Relaxed structures from a DFT study of S on Si's site at the double Shockley stacking fault (6,2) on (0001) in SiC (P63mc); 4H polytype

They can include metastable forms, forms that only their symmetry keeps from distorting, and reference structures, such as a clean host or a free molecule. Many lattices were held, and may come from another functional. Learned potentials proposed many of the starting structures, and made any amorphous part.

A periodic cell with the fault and a point defect at one site (144 C, 1 S and 143 Si atoms), relaxed in r2SCAN:
288
Lattice="9.2277 -5.3276 0 0 10.6552 0 -1.538 0.8879 30.1994" pbc="T T T"
Si 4.615 -2.665 0.006
Si 7.69 -2.665 0.006
Si 0.001 -0.001 0.006
Si 3.077 -0.001 0.006
Si 6.152 -0.001 0.006
Si 1.539 2.663 0.006
Si 4.615 2.663 0.006
Si 7.69 2.663 0.006
Si 0.001 5.327 0.006
Si 3.077 5.327 0.006
Si 6.153 5.327 0.006
Si 1.539 7.991 0.006
C 4.615 -2.662 1.892
C 7.691 -2.662 1.892
C 0.001 0.002 1.892
C 3.077 0.002 1.892
C 6.153 0.002 1.892
C 1.539 2.666 1.892
C 4.615 2.666 1.892
C 7.691 2.666 1.892
C 0.001 5.329 1.892
C 3.077 5.329 1.892
C 6.153 5.33 1.892
C 1.539 7.993 1.892
Si 7.691 -4.437 2.525
Si 3.077 -1.773 2.524
Si 6.153 -1.774 2.525
Si 1.539 0.89 2.525
Si 4.615 0.89 2.525
Si 7.691 0.89 2.524
Si 0.001 3.554 2.525
Si 3.077 3.554 2.525
Si 6.153 3.554 2.524
Si 1.539 6.218 2.524
Si 4.615 6.218 2.525
Si 0.001 8.882 2.524
C 7.69 -4.434 4.417
C 3.077 -1.77 4.417
C 6.152 -1.77 4.417
C 1.539 0.893 4.417
C 4.614 0.894 4.417
C 7.69 0.894 4.417
C 0.001 3.557 4.417
C 3.077 3.557 4.417
C 6.152 3.558 4.417
C 1.539 6.221 4.417
C 4.615 6.222 4.417
C 0.001 8.885 4.416
Si 4.615 -2.657 5.043
Si 7.69 -2.658 5.042
Si 0 0.006 5.042
Si 3.076 0.006 5.042
Si 6.152 0.006 5.042
Si 1.538 2.67 5.042
Si 4.614 2.67 5.043
Si 7.69 2.67 5.041
Si 0 5.334 5.041
Si 3.077 5.334 5.042
Si 6.152 5.334 5.042
Si 1.539 7.998 5.041
C 4.614 -2.654 6.93
C 7.689 -2.654 6.928
C 0 0.01 6.928
C 3.075 0.01 6.929
C 6.15 0.009 6.928
C 1.538 2.674 6.928
C 4.613 2.674 6.93
C 7.688 2.674 6.926
C 0 5.338 6.927
C 3.077 5.337 6.928
C 6.152 5.338 6.929
C 1.539 8.002 6.926
Si 6.152 -3.541 7.562
Si 1.538 -0.878 7.559
Si 4.612 -0.877 7.562
Si 7.689 -0.877 7.56
Si 0 1.786 7.56
Si 3.075 1.786 7.562
Si 6.151 1.786 7.56
Si 1.538 4.45 7.56
Si 4.615 4.45 7.562
Si 7.689 4.45 7.559
Si 0 7.116 7.557
Si 3.076 7.113 7.56
C 0 7.121 9.444
C 6.153 -3.538 9.455
C 1.537 -0.875 9.453
C 4.611 -0.875 9.457
C 7.689 -0.873 9.45
C 0 1.789 9.452
C 3.074 1.789 9.455
C 6.151 1.788 9.452
C 1.538 4.454 9.45
C 4.616 4.453 9.457
C 7.69 4.453 9.453
C 3.076 7.115 9.452
Si 4.613 -2.652 10.08
Si 7.692 -2.646 10.079
Si 0 0.013 10.074
Si 3.072 0.014 10.081
Si 6.152 0.012 10.08
Si 1.535 2.681 10.079
Si 4.614 2.676 10.08
Si 7.69 2.675 10.076
Si 0 5.347 10.074
Si 3.075 5.34 10.08
Si 6.155 5.341 10.081
Si 1.537 8.003 10.076
C 0 5.352 11.944
C 4.614 -2.652 11.966
C 7.695 -2.643 11.965
C 0 0.012 11.969
C 3.067 0.014 11.979
C 6.149 0.012 11.967
C 1.532 2.684 11.965
C 4.613 2.676 11.966
C 7.688 2.677 11.961
C 3.078 5.34 11.967
C 6.16 5.341 11.979
C 1.54 8.005 11.962
Si 7.701 -4.409 12.57
Si 3.074 -1.769 12.596
Si 6.155 -1.765 12.594
Si 1.526 0.918 12.57
Si 4.612 0.9 12.594
Si 7.693 0.9 12.593
Si 0 3.584 12.621
Si 3.073 3.563 12.594
Si 6.153 3.558 12.596
Si 1.535 6.227 12.593
Si 4.616 6.228 12.593
Si 0 8.88 12.59
C 0 3.659 14.441
C 3.087 -1.782 14.483
C 6.157 -1.764 14.48
C 1.552 0.847 14.487
C 4.594 0.889 14.481
C 7.671 0.905 14.48
C 6.142 3.546 14.483
C 3.072 3.564 14.48
C 1.557 6.232 14.48
C 4.634 6.216 14.481
C 7.676 6.175 14.487
C 0 8.861 14.473
Si 6.147 -3.52 15.112
Si 4.615 -0.886 15.107
Si 7.719 -0.886 15.085
Si 3.082 1.808 15.112
Si 6.142 1.774 15.106
Si 1.509 4.441 15.085
Si 4.614 4.441 15.107
Si 7.693 4.389 15.125
Si 0 7.088 15.098
Si 3.086 7.102 15.106
Si 1.536 9.717 15.125
S 0.001 1.285 15.282
C 4.616 -0.894 16.993
C 7.69 -0.889 16.985
C 0.001 1.735 17.025
C 3.071 1.769 16.991
C 6.146 1.766 16.994
C 1.539 4.439 16.985
C 4.613 4.434 16.993
C 7.68 4.416 17.005
C 0.001 7.093 16.993
C 3.083 7.094 16.994
C 6.158 7.097 16.991
C 1.55 9.743 17.005
Si 7.674 -2.646 17.608
Si 3.079 -0.014 17.623
Si 6.153 -0.007 17.615
Si 7.685 2.642 17.626
Si 1.555 2.681 17.608
Si 4.616 2.659 17.62
Si 0 5.316 17.615
Si 3.076 5.32 17.615
Si 6.15 5.314 17.623
Si 1.544 7.97 17.626
Si 4.613 7.986 17.62
Si 0.001 10.595 17.63
C 7.698 -2.681 19.494
C 3.077 -0.01 19.508
C 6.153 -0.012 19.505
C 1.53 2.646 19.494
C 7.689 2.648 19.512
C 4.613 2.653 19.506
C 0 5.316 19.506
C 3.075 5.315 19.505
C 6.151 5.317 19.508
C 1.539 7.976 19.512
C 4.616 7.98 19.506
C 0 10.631 19.516
Si 6.154 -1.788 20.129
Si 1.537 0.872 20.131
Si 4.615 0.877 20.133
Si 7.69 0.874 20.135
Si 0 3.542 20.128
Si 3.074 3.539 20.129
Si 6.152 3.54 20.133
Si 1.538 6.202 20.135
Si 4.613 6.204 20.133
Si 7.691 6.199 20.131
Si 0 8.859 20.142
Si 3.076 8.868 20.133
C 6.154 -1.787 22.016
C 1.537 0.879 22.018
C 4.614 0.879 22.019
C 7.689 0.877 22.021
C -0.001 3.541 22.016
C 3.072 3.541 22.016
C 6.151 3.542 22.02
C 1.537 6.205 22.021
C 4.613 6.206 22.019
C 7.689 6.206 22.018
C -0.001 8.867 22.025
C 3.076 8.87 22.02
Si 4.615 -0.897 22.65
Si -0.001 1.766 22.65
Si 3.075 1.766 22.65
Si 4.612 4.43 22.649
Si 6.152 7.094 22.65
Si 7.69 -0.898 22.651
Si 6.152 1.767 22.652
Si 1.536 4.43 22.651
Si 7.689 4.43 22.652
Si -0.001 7.092 22.654
Si 3.075 7.094 22.652
Si 1.538 9.758 22.652
C 4.615 -0.895 24.542
C 7.69 -0.895 24.543
C 0 1.769 24.543
C 3.076 1.769 24.543
C 6.152 1.769 24.544
C 1.538 4.432 24.543
C 4.613 4.433 24.542
C 7.689 4.433 24.544
C 0 7.096 24.546
C 3.076 7.097 24.544
C 6.152 7.097 24.543
C 1.538 9.761 24.544
Si 6.152 -1.783 25.169
Si 1.538 0.882 25.169
Si 4.614 0.881 25.168
Si 7.69 0.881 25.169
Si 0 3.545 25.169
Si 3.076 3.545 25.169
Si 6.152 3.545 25.169
Si 1.538 6.209 25.17
Si 4.614 6.209 25.168
Si 7.69 6.209 25.169
Si 0 8.873 25.169
Si 3.077 8.873 25.169
C 6.152 -1.78 27.055
C 1.538 0.884 27.055
C 4.614 0.883 27.055
C 7.69 0.883 27.056
C 0 3.547 27.055
C 3.076 3.547 27.055
C 6.152 3.547 27.055
C 1.539 6.211 27.056
C 4.614 6.211 27.055
C 7.69 6.211 27.055
C 0 8.875 27.055
C 3.076 8.875 27.055
Si 7.69 -2.668 27.688
Si 3.076 -0.004 27.688
Si 6.152 -0.004 27.688
Si 1.538 2.66 27.688
Si 4.614 2.66 27.688
Si 7.69 2.66 27.688
Si 0 5.324 27.688
Si 3.076 5.324 27.688
Si 6.152 5.324 27.688
Si 1.539 7.988 27.688
Si 4.614 7.987 27.687
Si 0 10.651 27.688
C 4.615 -2.665 29.58
C 7.69 -2.665 29.58
C 0.001 -0.001 29.58
C 3.077 -0.001 29.58
C 6.152 -0.001 29.58
C 1.539 2.663 29.58
C 4.615 2.663 29.58
C 7.691 2.663 29.58
C 0.001 5.326 29.58
C 3.077 5.326 29.58
C 6.153 5.326 29.58
C 1.539 7.99 29.58

A periodic cell with the fault and a point defect at one site (144 C, 1 S and 143 Si atoms), relaxed in r2SCAN:
288
Lattice="9.2277 -5.3276 0 0 10.6552 0 -1.538 0.8879 30.1994" pbc="T T T"
Si 4.614 -2.664 0.013
Si 7.69 -2.664 0.013
Si 0 0 0.012
Si 3.076 0 0.012
Si 6.152 0 0.012
Si 1.538 2.663 0.012
Si 4.614 2.663 0.012
Si 7.69 2.663 0.013
Si 0 5.327 0.013
Si 3.076 5.327 0.012
Si 6.152 5.327 0.013
Si 1.538 7.991 0.013
C 4.615 -2.664 1.899
C 7.691 -2.664 1.899
C 0.001 -0.001 1.899
C 3.077 -0.001 1.898
C 6.152 -0.001 1.899
C 1.539 2.663 1.899
C 4.614 2.663 1.898
C 7.69 2.663 1.899
C 0.001 5.327 1.899
C 3.077 5.327 1.899
C 6.152 5.327 1.899
C 1.539 7.991 1.899
Si 7.69 -4.44 2.528
Si 3.077 -1.776 2.528
Si 6.153 -1.777 2.528
Si 1.539 0.887 2.528
Si 4.614 0.887 2.528
Si 7.69 0.887 2.528
Si 0.001 3.551 2.528
Si 3.077 3.551 2.528
Si 6.152 3.551 2.528
Si 1.539 6.215 2.528
Si 4.615 6.215 2.528
Si 0.001 8.879 2.528
C 7.691 -4.441 4.42
C 3.077 -1.777 4.42
C 6.153 -1.777 4.42
C 1.539 0.887 4.42
C 4.615 0.887 4.42
C 7.691 0.887 4.42
C 0.001 3.551 4.42
C 3.077 3.551 4.42
C 6.153 3.551 4.42
C 1.539 6.215 4.42
C 4.615 6.215 4.42
C 0.001 8.879 4.42
Si 4.615 -2.665 5.042
Si 7.691 -2.665 5.042
Si 0.001 -0.001 5.042
Si 3.077 -0.001 5.042
Si 6.153 -0.001 5.042
Si 1.539 2.663 5.042
Si 4.615 2.663 5.042
Si 7.691 2.663 5.042
Si 0.001 5.327 5.042
Si 3.077 5.327 5.042
Si 6.153 5.327 5.042
Si 1.539 7.991 5.042
C 4.614 -2.664 6.928
C 7.69 -2.665 6.928
C 0 -0.001 6.928
C 3.077 -0.001 6.928
C 6.152 -0.001 6.928
C 1.539 2.663 6.928
C 4.615 2.663 6.928
C 7.69 2.663 6.928
C 0.001 5.328 6.928
C 3.076 5.327 6.928
C 6.152 5.327 6.928
C 1.539 7.991 6.928
Si 6.152 -3.553 7.558
Si 1.539 -0.888 7.557
Si 4.615 -0.889 7.557
Si 7.691 -0.889 7.556
Si 0 1.775 7.557
Si 3.077 1.775 7.557
Si 6.153 1.775 7.557
Si 1.539 4.439 7.557
Si 4.614 4.439 7.557
Si 7.69 4.439 7.557
Si 0.001 7.104 7.558
Si 3.077 7.104 7.557
C 1.538 -0.888 9.448
C 4.616 -0.889 9.45
C 7.691 -0.889 9.448
C 0 1.775 9.45
C 3.077 1.775 9.45
C 1.539 4.44 9.449
C 4.614 4.439 9.448
C 7.689 4.438 9.45
C 6.154 1.775 9.45
C 0.001 7.105 9.45
C 3.077 7.104 9.45
C 6.151 7.102 9.45
Si 4.615 -2.664 10.075
Si 7.689 -2.665 10.071
Si 3.078 -0.002 10.071
Si 6.154 -0.002 10.072
Si 1.539 2.663 10.071
Si 4.616 2.662 10.071
Si 7.69 2.663 10.075
Si 0 5.329 10.071
Si 3.077 5.329 10.071
Si 6.15 5.326 10.072
Si 1.539 7.993 10.072
Si -0.001 10.654 10.071
C 4.615 -2.664 11.964
C 7.688 -2.666 11.957
C 3.08 -0.003 11.957
C 6.156 -0.003 11.959
C 1.539 2.663 11.959
C 4.618 2.662 11.957
C 7.69 2.663 11.965
C 0.001 5.33 11.957
C 3.077 5.33 11.957
C 6.149 5.325 11.959
C 1.539 7.995 11.959
C -0.002 10.653 11.957
Si 3.077 -1.776 12.589
Si 6.153 -1.777 12.589
Si 1.539 0.881 12.574
Si 4.62 0.884 12.579
Si 7.691 0.887 12.589
Si -0.005 3.554 12.574
Si 3.082 3.554 12.574
Si 6.152 3.551 12.59
Si 1.539 6.22 12.579
Si 4.614 6.215 12.589
Si 7.686 6.212 12.579
Si 0.001 8.879 12.589
C 6.151 -1.776 14.481
C 1.539 0.874 14.458
C 4.62 0.884 14.464
C 7.689 0.888 14.481
C -0.01 3.558 14.459
C 3.089 3.558 14.458
C 6.155 3.552 14.481
C 1.539 6.22 14.464
C 4.617 6.216 14.481
C 7.686 6.212 14.464
C 0.001 8.876 14.481
C 3.077 8.877 14.481
Si 6.156 -3.551 15.104
Si 4.612 -0.887 15.104
Si 7.687 -0.887 15.101
Si 0.005 1.777 15.053
Si 3.073 1.777 15.053
Si 6.149 1.777 15.104
Si 1.539 4.434 15.053
Si 4.619 4.441 15.102
Si 7.694 4.441 15.104
Si 0.001 7.099 15.104
Si 3.077 7.099 15.104
Si 1.539 9.762 15.102
C 6.167 -3.551 16.995
C 1.539 -0.888 16.998
C 4.606 -0.878 16.995
C 7.691 -0.889 16.998
C -0.016 1.765 16.952
C 3.093 1.766 16.952
C 6.139 1.777 16.995
C 4.614 4.438 16.998
C 7.699 4.45 16.995
C 1.539 4.458 16.952
C 0.007 7.09 16.995
C 3.072 7.09 16.995
S 1.539 2.663 17.095
Si 4.615 -2.664 17.631
Si 6.146 0.003 17.635
Si 7.691 2.663 17.631
Si 6.159 5.33 17.635
Si 1.539 7.984 17.635
Si 7.685 -2.647 17.657
Si 3.065 -0.015 17.657
Si 4.621 2.68 17.657
Si -0.017 5.323 17.657
Si 3.095 5.324 17.657
Si 0.013 10.64 17.657
C 4.615 -2.665 19.516
C 7.695 -2.661 19.525
C 0.006 0.002 19.525
C 3.071 0.002 19.525
C 6.15 0.001 19.517
C 4.61 2.667 19.525
C 7.691 2.663 19.516
C 0 5.321 19.525
C 3.078 5.321 19.525
C 6.155 5.328 19.518
C 1.539 7.988 19.518
C 1.538 2.663 19.629
Si 7.696 -4.437 20.148
Si 4.609 0.89 20.148
Si 1.539 6.209 20.148
Si 3.074 -1.775 20.151
Si 6.155 -1.775 20.151
Si 1.539 0.923 20.158
Si 7.69 0.884 20.151
Si 0.032 3.533 20.158
Si 3.045 3.533 20.158
Si 6.15 3.553 20.151
Si 4.615 6.212 20.151
Si 0.003 8.88 20.151
C 7.692 -4.439 22.033
C 6.149 -1.774 22.034
C 4.612 0.889 22.033
C 7.687 0.889 22.034
C 6.154 3.553 22.034
C 1.538 6.213 22.033
C 4.617 6.216 22.034
C 0 8.876 22.034
C 3.075 8.876 22.034
C 1.538 0.873 22.053
C -0.013 3.559 22.053
C 3.089 3.559 22.053
Si 6.153 -3.55 22.665
Si 4.611 -0.887 22.665
Si 7.687 -0.887 22.673
Si 0.004 1.778 22.668
Si 3.071 1.778 22.668
Si 6.15 1.777 22.665
Si 1.538 4.434 22.668
Si 4.616 4.441 22.672
Si 7.692 4.44 22.665
Si -0.001 7.101 22.665
Si 3.076 7.101 22.665
Si 1.538 9.764 22.672
C 6.152 -3.55 24.557
C 4.611 -0.888 24.557
C 7.684 -0.885 24.564
C -0.001 1.776 24.561
C 3.076 1.776 24.561
C 6.15 1.777 24.557
C 1.538 4.44 24.561
C 4.619 4.443 24.564
C 7.691 4.44 24.557
C -0.001 7.102 24.557
C 3.076 7.102 24.557
C 1.537 9.761 24.564
Si 7.691 -4.439 25.181
Si 6.15 -1.775 25.183
Si 1.538 0.886 25.181
Si 4.613 0.888 25.181
Si 7.687 0.889 25.183
Si -0.002 3.553 25.181
Si 3.077 3.553 25.181
Si 6.153 3.553 25.183
Si 1.538 6.214 25.181
Si 4.616 6.216 25.182
Si 0 8.877 25.183
Si 3.075 8.877 25.183
C 7.689 -4.44 27.068
C 3.077 -1.777 27.069
C 6.151 -1.776 27.069
C 1.538 0.887 27.068
C 4.614 0.887 27.068
C 7.689 0.889 27.069
C -0.001 3.552 27.068
C 3.076 3.552 27.068
C 6.153 3.551 27.069
C 1.538 6.216 27.068
C 4.614 6.216 27.069
C -0.001 8.878 27.069
Si 4.614 -2.664 27.699
Si 7.69 -2.664 27.697
Si 0 0 27.697
Si 3.076 0 27.697
Si 6.152 0 27.698
Si 1.538 2.664 27.696
Si 4.614 2.664 27.697
Si 7.69 2.664 27.699
Si 0 5.328 27.697
Si 3.076 5.328 27.697
Si 6.152 5.327 27.698
Si 1.538 7.991 27.698
C 4.614 -2.664 29.591
C 7.69 -2.664 29.59
C 0 0 29.589
C 3.076 0 29.59
C 6.152 0 29.59
C 1.538 2.664 29.589
C 4.614 2.663 29.59
C 7.69 2.663 29.591
C 0 5.327 29.59
C 3.076 5.327 29.59
C 6.152 5.327 29.59
C 1.538 7.991 29.59

A periodic cell with the fault and a point defect at one site (144 C, 1 S and 143 Si atoms), relaxed in r2SCAN:
288
Lattice="9.2277 -5.3276 0 0 10.6552 0 -1.538 0.8879 30.1994" pbc="T T T"
Si 4.613 -2.664 0.006
Si 7.689 -2.664 0.006
Si 0 -0.001 0.006
Si 3.076 -0.001 0.006
Si 6.151 -0.001 0.006
Si 1.538 2.663 0.006
Si 4.613 2.663 0.006
Si 7.689 2.663 0.006
Si 0 5.327 0.006
Si 3.075 5.327 0.006
Si 6.151 5.327 0.006
Si 1.538 7.991 0.006
C 7.687 -2.666 1.892
C 3.074 -0.002 1.892
C 6.15 -0.002 1.892
C 1.536 2.662 1.892
C 4.612 2.662 1.892
C 7.688 2.662 1.892
C -0.002 5.326 1.892
C 3.074 5.326 1.892
C 6.15 5.326 1.892
C 1.536 7.99 1.892
C 4.612 7.99 1.892
C -0.002 10.653 1.892
Si 6.149 -1.778 2.524
Si 1.535 0.886 2.524
Si 4.611 0.886 2.524
Si 7.687 0.886 2.524
Si -0.003 3.55 2.524
Si 3.073 3.55 2.524
Si 6.149 3.55 2.524
Si 1.535 6.213 2.524
Si 4.611 6.213 2.524
Si 7.687 6.213 2.524
Si -0.003 8.877 2.524
Si 3.073 8.877 2.524
C 6.146 -1.779 4.416
C 1.533 0.884 4.416
C 4.608 0.884 4.416
C 7.684 0.884 4.416
C -0.005 3.548 4.416
C 3.071 3.548 4.416
C 6.147 3.548 4.416
C 1.532 6.212 4.416
C 4.608 6.212 4.416
C 7.685 6.212 4.416
C -0.005 8.876 4.416
C 3.07 8.876 4.416
Si 7.684 -2.667 5.042
Si 3.07 -0.004 5.042
Si 6.146 -0.004 5.042
Si 1.532 2.66 5.042
Si 4.608 2.66 5.041
Si 7.684 2.66 5.042
Si -0.006 5.324 5.042
Si 3.07 5.324 5.041
Si 6.146 5.324 5.041
Si 1.532 7.988 5.042
Si 4.608 7.988 5.042
Si -0.006 10.651 5.042
C 7.681 -2.669 6.928
C 3.067 -0.005 6.928
C 6.143 -0.005 6.928
C 1.529 2.659 6.927
C 4.605 2.658 6.927
C 7.681 2.658 6.927
C -0.009 5.322 6.928
C 3.067 5.323 6.927
C 6.143 5.322 6.927
C 1.529 7.986 6.928
C 4.605 7.987 6.927
C -0.008 10.65 6.928
Si 4.605 -0.893 7.56
Si 7.68 -0.893 7.561
Si -0.009 1.77 7.56
Si 3.067 1.77 7.56
Si 6.143 1.77 7.56
Si 1.528 4.434 7.56
Si 4.604 4.434 7.558
Si 7.681 4.434 7.559
Si -0.009 7.098 7.56
Si 3.067 7.098 7.56
Si 6.142 7.098 7.559
Si 1.529 9.761 7.561
C 4.601 4.432 9.45
C 4.603 -0.894 9.453
C 7.678 -0.894 9.454
C -0.011 1.769 9.452
C 3.064 1.768 9.452
C 6.141 1.769 9.453
C 1.526 4.433 9.452
C 7.678 4.432 9.451
C -0.011 7.096 9.453
C 3.065 7.096 9.453
C 6.14 7.096 9.45
C 1.527 9.759 9.454
Si 7.677 -2.671 10.077
Si 3.065 -0.007 10.079
Si 6.139 -0.006 10.08
Si 1.526 2.656 10.077
Si 4.602 2.657 10.077
Si 7.679 2.657 10.078
Si -0.011 5.32 10.08
Si 3.064 5.32 10.077
Si 6.138 5.319 10.074
Si 1.527 7.983 10.08
Si 4.603 7.984 10.078
Si -0.012 10.647 10.077
C 7.675 -2.673 11.962
C 3.062 -0.008 11.967
C 6.137 -0.007 11.97
C 1.524 2.655 11.964
C 4.6 2.655 11.965
C 7.678 2.655 11.964
C -0.013 5.317 11.967
C 3.063 5.318 11.965
C 6.135 5.316 11.956
C 1.526 7.98 11.97
C 4.602 7.983 11.964
C -0.014 10.645 11.962
Si 6.139 -1.785 12.594
Si 1.519 0.879 12.593
Si 4.598 0.882 12.596
Si 7.677 0.88 12.594
Si -0.016 3.538 12.593
Si 3.062 3.542 12.588
Si 6.139 3.543 12.59
Si 1.526 6.203 12.596
Si 4.602 6.207 12.59
Si 7.671 6.203 12.587
Si -0.013 8.871 12.594
Si 3.064 8.87 12.594
C 6.139 -1.782 14.481
C 1.517 0.88 14.479
C 4.597 0.886 14.494
C 7.678 0.879 14.481
C -0.016 3.535 14.479
C 3.064 3.543 14.484
C 6.14 3.541 14.476
C 1.529 6.199 14.494
C 4.6 6.208 14.476
C 7.668 6.201 14.458
C -0.01 8.869 14.481
C 3.064 8.871 14.481
Si 4.601 -0.895 15.107
Si 7.681 -0.899 15.108
Si -0.029 1.757 15.134
Si 3.042 1.768 15.084
Si 6.144 1.771 15.11
Si 1.516 4.412 15.084
Si 4.612 4.437 15.104
Si 7.677 4.434 15.106
Si -0.011 7.093 15.107
Si 3.07 7.096 15.11
Si 6.142 7.093 15.106
Si 1.526 9.762 15.108
C 4.602 -0.874 16.994
C 7.68 -0.901 16.994
C -0.093 1.72 16.955
C 3.116 1.781 17
C 6.161 1.767 16.997
C 4.628 4.446 16.987
C 7.683 4.412 16.993
C 1.564 4.469 17
C 0.008 7.083 16.995
C 3.075 7.113 16.997
C 6.126 7.109 16.993
C 1.523 9.762 16.994
Si 4.609 -2.657 17.619
Si 7.702 -2.693 17.598
Si -0.018 0.022 17.598
Si 3.049 -0.024 17.625
Si 6.149 -0.004 17.621
Si 4.654 2.688 17.639
Si 7.695 2.653 17.619
Si -0.032 5.314 17.625
Si 3.119 5.347 17.639
Si 6.164 5.333 17.612
Si 1.535 7.988 17.621
S 1.966 2.909 17.798
C 4.617 -2.656 19.508
C 7.688 -2.666 19.498
C 3.077 0.005 19.505
C 6.155 -0.001 19.507
C 1.571 2.681 19.539
C 4.638 2.663 19.519
C 7.699 2.66 19.508
C 0.006 5.324 19.505
C 3.089 5.347 19.519
C 6.158 5.33 19.506
C 1.54 7.993 19.507
C -0.002 10.653 19.498
Si 7.697 -4.437 20.128
Si 3.079 -1.778 20.133
Si 6.156 -1.775 20.128
Si 1.528 0.862 20.121
Si 4.625 0.89 20.136
Si 7.691 0.889 20.133
Si -0.026 3.555 20.121
Si 3.126 3.579 20.144
Si 6.17 3.556 20.139
Si 1.546 6.222 20.136
Si 4.628 6.228 20.139
Si 0.004 8.881 20.128
C 7.696 -4.436 22.018
C 3.082 -1.771 22.018
C 6.16 -1.773 22.017
C 1.545 0.902 22.007
C 4.62 0.89 22.02
C 7.697 0.89 22.018
C 0.016 3.551 22.007
C 3.094 3.562 22.029
C 6.162 3.557 22.025
C 1.543 6.219 22.02
C 4.624 6.222 22.024
C 0.007 8.884 22.017
Si 1.544 -0.883 22.646
Si 7.698 -0.885 22.646
Si 0.005 1.779 22.646
Si 3.086 1.783 22.649
Si 1.55 4.444 22.649
Si 6.161 -3.547 22.653
Si 4.621 -0.885 22.651
Si 6.158 1.779 22.651
Si 4.628 4.448 22.66
Si 7.698 4.445 22.653
Si 0.006 7.108 22.651
Si 3.083 7.107 22.651
C 6.158 -3.549 24.545
C 1.543 -0.883 24.54
C 4.62 -0.886 24.543
C 7.697 -0.887 24.54
C 0.006 1.779 24.54
C 3.08 1.778 24.542
C 6.157 1.778 24.544
C 1.543 4.442 24.542
C 4.621 4.444 24.549
C 7.696 4.443 24.545
C 0.005 7.107 24.543
C 3.081 7.106 24.544
Si 7.695 -4.437 25.169
Si 3.081 -1.773 25.167
Si 6.158 -1.774 25.168
Si 1.543 0.891 25.168
Si 4.618 0.89 25.168
Si 7.695 0.89 25.167
Si 0.006 3.553 25.168
Si 3.081 3.554 25.168
Si 6.158 3.554 25.171
Si 1.542 6.218 25.168
Si 4.62 6.219 25.171
Si 0.005 8.883 25.168
C 7.693 -4.438 27.055
C 3.078 -1.774 27.054
C 6.155 -1.774 27.054
C 1.541 0.889 27.054
C 4.616 0.889 27.054
C 7.693 0.889 27.054
C 0.003 3.553 27.054
C 3.079 3.553 27.055
C 6.155 3.553 27.056
C 1.541 6.217 27.054
C 4.617 6.218 27.056
C 0.003 8.881 27.054
Si 4.616 -2.662 27.687
Si 7.692 -2.663 27.687
Si 0.003 0.001 27.687
Si 3.078 0.001 27.687
Si 6.154 0.001 27.687
Si 1.54 2.665 27.687
Si 4.616 2.665 27.687
Si 7.693 2.664 27.687
Si 0.002 5.328 27.687
Si 3.078 5.329 27.687
Si 6.154 5.329 27.688
Si 1.54 7.992 27.687
C 4.614 -2.664 29.58
C 7.69 -2.664 29.58
C 0 0 29.58
C 3.076 0 29.579
C 6.152 0 29.579
C 1.538 2.663 29.58
C 4.614 2.663 29.58
C 7.69 2.663 29.58
C 0 5.327 29.579
C 3.076 5.327 29.58
C 6.152 5.327 29.58
C 1.538 7.991 29.579
